Relaxed structures: Cd2SPo

Films of Cd2SPo with (110) faces were cut to different thicknesses. Each has the bulk's composition, and bare surfaces. The in-plane lattice was held at the bulk's, and all atoms relaxed.

The (110) surface of Cd2SPo (I-42d), 4.4 Å film, relaxed in HSE06 (VASP):
8
Lattice="7.6956 -0.013 0 -2.4777 7.2858 0 0 0 15.6261" pbc="T T F"
Po -1.05 3.515 6.17
S 1.571 7.132 6.799
Cd 6.195 0.968 7.426
Cd 1.177 4.756 7.488
Cd 5.025 4.75 8.139
Cd 2.347 0.974 8.2
S -2.277 7.138 8.827
Po 2.798 3.508 9.456

The (110) surface of Cd2SPo (I-42d), 4.4 Å film, relaxed in PBEsol (VASP):
8
Lattice="7.6068 0.0015 0 -2.4356 7.2064 0 0 0 15.6261" pbc="T T F"
Po -1.029 3.473 6.169
S 1.566 7.064 6.766
Cd 6.129 0.961 7.443
Cd 1.166 4.72 7.501
Cd 4.969 4.72 8.125
Cd 2.326 0.96 8.183
S -2.237 7.063 8.86
Po 2.774 3.474 9.457

The (110) surface of Cd2SPo (I-42d), 4.4 Å film, relaxed in r2SCAN (VASP):
8
Lattice="7.6911 -0.0186 0 -2.4816 7.2798 0 0 0 15.6261" pbc="T T F"
Po -1.046 3.509 6.16
S 1.567 7.12 6.791
Cd 6.191 0.964 7.439
Cd 1.163 4.754 7.51
Cd 5.009 4.745 8.116
Cd 2.346 0.974 8.187
S -2.278 7.13 8.835
Po 2.8 3.499 9.466

The (110) surface of Cd2SPo (I-42d), 6.7 Å film, relaxed in HSE06 (VASP):
12
Lattice="7.6956 -0.013 0 -2.4777 7.2858 0 0 0 17.8435" pbc="T T F"
Po 6.365 3.616 6.269
S 1.463 7.245 6.794
Cd 1.137 4.798 7.016
Cd 6.212 0.919 7.225
Cd 2.673 0.591 8.914
Po 2.798 3.501 8.922
Cd 5.514 4.551 8.93
S -2.341 7.188 8.922
Cd 6.338 1.094 10.618
Cd 1.037 4.659 10.828
S -1.177 3.566 11.049
Po 3.832 0.085 11.574

The (110) surface of Cd2SPo (I-42d), 6.7 Å film, relaxed in PBEsol (VASP):
12
Lattice="7.6068 0.0015 0 -2.4356 7.2064 0 0 0 17.8435" pbc="T T F"
Po 6.292 3.593 6.296
S 1.442 7.188 6.767
Cd 1.126 4.762 7.07
Cd 6.125 0.921 7.272
Cd 2.66 0.565 8.904
Po 2.798 3.451 8.922
Cd 5.488 4.507 8.939
S -2.285 7.098 8.922
Cd 6.261 1.111 10.571
Cd 1.021 4.615 10.774
S -1.176 3.539 11.076
Po 3.784 0.096 11.548

The (110) surface of Cd2SPo (I-42d), 6.7 Å film, relaxed in r2SCAN (VASP):
12
Lattice="7.6911 -0.0186 0 -2.4816 7.2798 0 0 0 17.8435" pbc="T T F"
Po 6.366 3.606 6.246
S 1.451 7.247 6.804
Cd 1.125 4.8 7.042
Cd 6.204 0.924 7.247
Cd 2.679 0.577 8.939
Po 2.803 3.488 8.922
Cd 5.522 4.538 8.904
S -2.337 7.176 8.922
Cd 6.322 1.088 10.596
Cd 1.023 4.657 10.802
S -1.191 3.566 11.04
Po 3.833 0.075 11.597

The (110) surface of Cd2SPo (I-42d), 8.9 Å film, relaxed in HSE06 (VASP):
16
Lattice="7.6956 -0.013 0 -2.4777 7.2858 0 0 0 20.0609" pbc="T T F"
Po 6.394 3.614 6.347
S 1.469 7.249 6.589
Cd 1.145 4.852 7.135
Cd 6.117 0.935 7.365
Cd 2.515 0.723 8.517
Cd 5.48 4.585 8.908
S -2.376 7.218 8.966
Po 2.736 3.55 9.079
Po 1.497 7.193 10.981
S -1.137 3.576 11.095
Cd 6.719 0.942 11.153
Cd 1.276 4.366 11.544
Cd 4.878 4.578 12.696
Cd 2.384 1.209 12.926
S 2.708 3.606 13.472
Po 5.155 7.257 13.714

The (110) surface of Cd2SPo (I-42d), 8.9 Å film, relaxed in PBEsol (VASP):
16
Lattice="7.6068 0.0015 0 -2.4356 7.2064 0 0 0 20.0609" pbc="T T F"
Po 6.322 3.595 6.389
S 1.464 7.17 6.563
Cd 1.132 4.814 7.225
Cd 6.02 0.943 7.42
Cd 2.494 0.714 8.488
Cd 5.437 4.555 8.933
S -2.324 7.141 8.974
Po 2.725 3.504 9.133
Po 1.507 7.107 10.927
Cd 6.655 0.951 11.128
S -1.106 3.538 11.087
Cd 1.276 4.317 11.573
Cd 4.802 4.546 12.641
Cd 2.35 1.211 12.836
S 2.682 3.567 13.498
Po 5.104 7.198 13.672

The (110) surface of Cd2SPo (I-42d), 8.9 Å film, relaxed in r2SCAN (VASP):
16
Lattice="7.6911 -0.0186 0 -2.4816 7.2798 0 0 0 20.0609" pbc="T T F"
Po 6.39 3.604 6.346
S 1.463 7.242 6.571
Cd 1.132 4.855 7.171
Cd 6.1 0.935 7.394
Cd 2.514 0.717 8.503
Cd 5.484 4.574 8.908
S -2.377 7.21 8.971
Po 2.736 3.54 9.094
Po 1.496 7.18 10.967
S -1.136 3.57 11.09
Cd 6.725 0.934 11.153
Cd 1.273 4.356 11.558
Cd 4.859 4.575 12.667
Cd 2.373 1.215 12.89
S 2.704 3.602 13.49
Po 5.149 7.244 13.715
